Relaxed point defects in CdInSbTe (R3m)

Each is one defect in a periodic cell, named by the atoms that it adds and removes. Nearby atoms may have rearranged, and its site needn't be the most stable one. Unless it was free, the lattice is the bulk crystal's, which may come from another functional.

One interstitial H atom (Cd12HIn12Sb12Te12, charge +1), loosely relaxed in r2SCAN:
49
Lattice="-9.2619 2.6737 -7.6002 -2.3155 -9.3579 -7.6002 -11.5773 1.3368 7.6002" pbc="T T T"
H -11.539 -6.677 -13.694
Sb -11.533 -6.664 -11.942
In -11.549 -3.855 -11.418
Te -4.67 -7.966 -8.615
Te -16.192 -4.001 -8.595
Te -11.556 -3.982 -8.571
Te -6.923 -3.993 -8.602
Te -9.234 -0.064 -8.614
Cd -18.487 -5.379 -7.585
Cd -13.887 -5.324 -7.567
Cd -9.236 -5.328 -7.584
Cd -16.213 -1.34 -7.572
Cd -11.606 -1.312 -7.553
Sb -18.482 -5.307 -4.787
Sb -13.854 -5.328 -4.766
Sb -9.214 -5.317 -4.784
Sb -4.628 -5.318 -4.768
Sb -20.786 -1.328 -4.789
Sb -16.177 -1.315 -4.774
Sb -11.545 -1.335 -4.76
Sb -6.918 -1.344 -4.77
Sb -13.87 2.701 -4.756
In -16.174 -6.655 -3.898
In -11.519 -6.65 -3.904
In -13.869 -2.655 -3.872
In -18.473 -2.644 -3.855
In -4.589 -2.649 -3.859
In -16.177 1.353 -3.869
In -6.922 -6.663 -3.847
In -9.23 -2.66 -3.846
In -11.644 1.295 -3.791
In -6.789 1.285 -3.809
Te -11.491 -6.633 -1.025
Te -9.244 -2.661 -0.993
Te -4.63 -2.673 -1.001
Te -13.878 -2.641 -1.011
Te -16.165 1.333 -1.008
Te -11.549 1.348 -0.952
Te -6.904 1.345 -0.964
Cd -16.179 -3.955 0.031
Cd -11.585 -3.958 0.012
Cd -18.457 0.004 0.032
Cd -9.231 -0.003 0.04
Cd -13.87 0.008 0.054
Cd -4.618 -0.037 0.051
Sb -9.225 0.024 2.84
Sb -13.856 0.015 2.851
In -11.531 -1.33 3.705
Cd -11.557 1.347 6.999

One interstitial H atom (Cd12HIn12Sb12Te12, charge -1), loosely relaxed in r2SCAN:
49
Lattice="-9.2619 2.6737 -7.6002 -2.3155 -9.3579 -7.6002 -11.5773 1.3368 7.6002" pbc="T T T"
Cd -11.597 -6.676 -15.171
Sb -11.53 -6.66 -12.375
In -11.627 -3.955 -11.504
Te -4.647 -8.011 -8.638
Te -16.244 -3.971 -8.613
Te -11.622 -3.991 -8.624
Te -7.016 -3.949 -8.624
Te -9.222 0.017 -8.581
Cd -4.714 -5.325 -7.668
Cd -18.556 -5.325 -7.586
Cd -13.927 -5.324 -7.597
Cd -9.316 -5.335 -7.597
Cd -11.609 -1.292 -7.631
Cd -6.963 -1.322 -7.382
Sb -4.723 -5.382 -4.866
Sb -18.591 -5.32 -4.78
Sb -13.902 -5.28 -4.791
Sb -9.31 -5.277 -4.788
Sb -20.873 -1.274 -4.798
Sb -11.502 -1.31 -4.798
Sb -13.884 2.697 -4.756
Sb -16.224 -1.329 -4.74
Sb -6.596 -1.534 -4.619
In -6.958 1.185 -3.956
In -7.026 -6.658 -3.883
In -16.233 -6.587 -3.908
In -11.597 -6.645 -3.895
In -18.58 -2.642 -3.884
In -13.838 -2.604 -3.893
In -9.112 -2.573 -3.928
In -16.197 1.362 -3.875
In -11.532 1.372 -3.918
In -3.881 -3.052 -3.523
H -2.42 -3.919 -2.832
Te -6.978 1.375 -1.055
Te -11.604 -6.646 -1.028
Te -13.934 -2.637 -1.025
Te -9.305 -2.637 -1.036
Te -16.258 1.362 -1.014
Te -11.569 1.374 -1.043
Te -4.731 -2.61 -0.827
Cd -13.916 0.06 -0.056
Cd -11.614 -3.974 0
Cd -9.264 0.023 0.022
Cd -4.688 0.098 0.042
Cd -7.06 -3.99 0.064
Sb -13.818 0.135 2.736
Sb -9.238 0.031 2.826
In -11.578 -1.271 3.733
